Relaxed crystal structures

PbBiS2F (P4/nmm), relaxed in vdW-DF3-opt2:
{"group": "P4/nmm", "origin": 2, "cell": {"a": 4.041, "c": 13.906}, "sites": [["Pb", "2c", 0.25, 0.25, 0.1113], ["Bi", "2c", 0.25, 0.25, 0.6281], ["S", "2c", 0.25, 0.25, 0.3925], ["S", "2c", 0.25, 0.25, 0.8091], ["F", "2a", 0.75, 0.25, 0]]}

BiSCl (Pnma), relaxed in vdW-DF3-opt2:
{"group": "Pnma", "cell": {"a": 7.778, "b": 3.995, "c": 9.858}, "sites": [["Bi", "4c", 0.1441, 0.25, 0.1342], ["S", "4c", 0.8209, 0.25, 0.0514], ["Cl", "4c", 0.517, 0.25, 0.8113]]}

AgBiSCl2 (Cmcm), relaxed in vdW-DF3-opt2:
{"group": "Cmcm", "cell": {"a": 4.009, "b": 13.662, "c": 8.702}, "sites": [["Ag", "4a", 0, 0, 0], ["Bi", "4c", 0, 0.2868, 0.25], ["S", "4c", 0, 0.919, 0.25], ["Cl", "8f", 0, 0.6575, 0.4358]]}

BiCuSCl2 (Cmcm), relaxed in vdW-DF3-opt2:
{"group": "Cmcm", "cell": {"a": 4.034, "b": 12.633, "c": 8.467}, "sites": [["Cu", "4a", 0, 0, 0], ["Bi", "4c", 0, 0.2915, 0.25], ["S", "4c", 0, 0.9354, 0.25], ["Cl", "8f", 0, 0.6475, 0.4358]]}

Bi2CuS3Cl (Cm), relaxed in vdW-DF3-opt2:
{"group": "Cm", "cell": {"a": 14.424, "b": 3.991, "c": 7.179, "beta": 121.4}, "sites": [["Cu", "2a", 0.25, 0, 0.5], ["Bi", "2a", 0.0538, 0, 0.6221], ["Bi", "2a", 0.5425, 0, 0.0945], ["S", "2a", 0.1675, 0, 0.0783], ["S", "2a", 0.4282, 0, 0.6256], ["S", "2a", 0.6852, 0, 0.5421], ["Cl", "2a", 0.9072, 0, 0.1438]]}

Bi2AuS3Cl (Cm), relaxed in vdW-DF3-opt2:
{"group": "Cm", "cell": {"a": 16.065, "b": 4.09, "c": 7.362, "beta": 121.6}, "sites": [["Au", "2a", 0.25, 0, 0.5], ["Bi", "2a", 0.0138, 0, 0.7559], ["Bi", "2a", 0.4945, 0, 0.2665], ["S", "2a", 0.094, 0, 0.2109], ["S", "2a", 0.4041, 0, 0.7914], ["S", "2a", 0.6164, 0, 0.6805], ["Cl", "2a", 0.8735, 0, 0.3107]]}

Bi2CuS2Cl3 (C2/m), relaxed in vdW-DF3-opt2:
{"group": "C2/m", "cell": {"a": 12.27, "b": 4.004, "c": 7.974, "beta": 114.99}, "sites": [["Cu", "2a", 0, 0, 0], ["Bi", "4i", 0.2005, 0, 0.6915], ["S", "4i", 0.1501, 0, 0.3025], ["Cl", "4i", 0.3744, 0, 0.0601], ["Cl", "2d", 0, 0.5, 0.5]]}

BiHgS2Cl (C2/m), relaxed in vdW-DF3-opt2:
{"group": "C2/m", "cell": {"a": 19.833, "b": 4.102, "c": 6.66, "beta": 99.39}, "sites": [["Hg", "4i", 0.1589, 0, 0.5053], ["Bi", "4i", 0.3494, 0, 0.0212], ["S", "4i", 0.2272, 0, 0.2391], ["S", "4i", 0.0826, 0, 0.7461], ["Cl", "4i", 0.4359, 0, 0.775]]}

BiHgS2Cl (C2/m), relaxed in vdW-DF3-opt2:
{"group": "C2/m", "cell": {"a": 15.035, "b": 4.139, "c": 9.818, "beta": 106.21}, "sites": [["Hg", "2a", 0, 0, 0], ["Hg", "2c", 0, 0, 0.5], ["Bi", "4i", 0.3381, 0, 0.204], ["S", "4i", 0.1562, 0, 0.0007], ["S", "4i", 0.8365, 0, 0.3967], ["Cl", "4i", 0.5235, 0, 0.2621]]}

BiHgS2Cl (C2/m), relaxed in vdW-DF3-opt2:
{"group": "C2/m", "cell": {"a": 19.375, "b": 4.097, "c": 6.7, "beta": 87.94}, "sites": [["Hg", "4i", 0.1561, 0, 0.5582], ["Bi", "4i", 0.3489, 0, 0.9638], ["S", "4i", 0.2264, 0, 0.2559], ["S", "4i", 0.0814, 0, 0.8477], ["Cl", "4i", 0.4385, 0, 0.6754]]}

BiHgS2Cl (P21/m), relaxed in vdW-DF3-opt2:
{"group": "P2_1/m", "cell": {"a": 9.01, "b": 3.994, "c": 7.195, "beta": 95.55}, "sites": [["Hg", "2e", 0.1548, 0.75, 0.546], ["Bi", "2e", 0.2471, 0.25, 0.0544], ["S", "2e", 0.0463, 0.75, 0.8343], ["S", "2e", 0.3197, 0.75, 0.3113], ["Cl", "2e", 0.4137, 0.75, 0.8373]]}

BiHgS2Cl (C2/m), relaxed in LDA:
{"group": "C2/m", "cell": {"a": 19.288, "b": 4.037, "c": 6.523, "beta": 101.08}, "sites": [["Hg", "4i", 0.1589, 0, 0.507], ["Bi", "4i", 0.3489, 0, 0.0233], ["S", "4i", 0.2295, 0, 0.2465], ["S", "4i", 0.0803, 0, 0.7411], ["Cl", "4i", 0.4346, 0, 0.7731]]}

BiHgS2Cl (P21/m), relaxed in LDA:
{"group": "P2_1/m", "cell": {"a": 9.848, "b": 4.044, "c": 6.522, "beta": 107.45}, "sites": [["Hg", "2e", 0.8167, 0.25, 0.4771], ["Bi", "2e", 0.199, 0.25, 0.0559], ["S", "2e", 0.959, 0.25, 0.24], ["S", "2e", 0.6577, 0.25, 0.6841], ["Cl", "2e", 0.3696, 0.25, 0.8324]]}

BiHgS2Cl (P21/m), relaxed in LDA:
{"group": "P2_1/m", "cell": {"a": 9.509, "b": 4.031, "c": 6.543, "beta": 97.39}, "sites": [["Hg", "2e", 0.8144, 0.25, 0.4061], ["Bi", "2e", 0.196, 0.25, 0.0704], ["S", "2e", 0.9587, 0.25, 0.7309], ["S", "2e", 0.6596, 0.25, 0.0951], ["Cl", "2e", 0.3695, 0.25, 0.3965]]}

Bi2AuS2Cl3 (C2/m), relaxed in vdW-DF3-opt2:
{"group": "C2/m", "cell": {"a": 13.394, "b": 4.046, "c": 8.073, "beta": 118.33}, "sites": [["Au", "2a", 0, 0, 0], ["Bi", "4i", 0.2002, 0, 0.7012], ["S", "4i", 0.1617, 0, 0.3002], ["Cl", "4i", 0.357, 0, 0.0743], ["Cl", "2d", 0, 0.5, 0.5]]}

BiCuSCl2 (Cmc21), relaxed in r2SCAN:
{"group": "Cmc2_1", "cell": {"a": 4.022, "b": 12.92, "c": 8.488}, "sites": [["Cu", "4a", 0, 0.0195, 0.013], ["Bi", "4a", 0, 0.2997, 0.2414], ["S", "4a", 0, 0.9381, 0.2496], ["Cl", "4a", 0, 0.6532, 0.4357], ["Cl", "4a", 0, 0.6419, 0.0616]]}
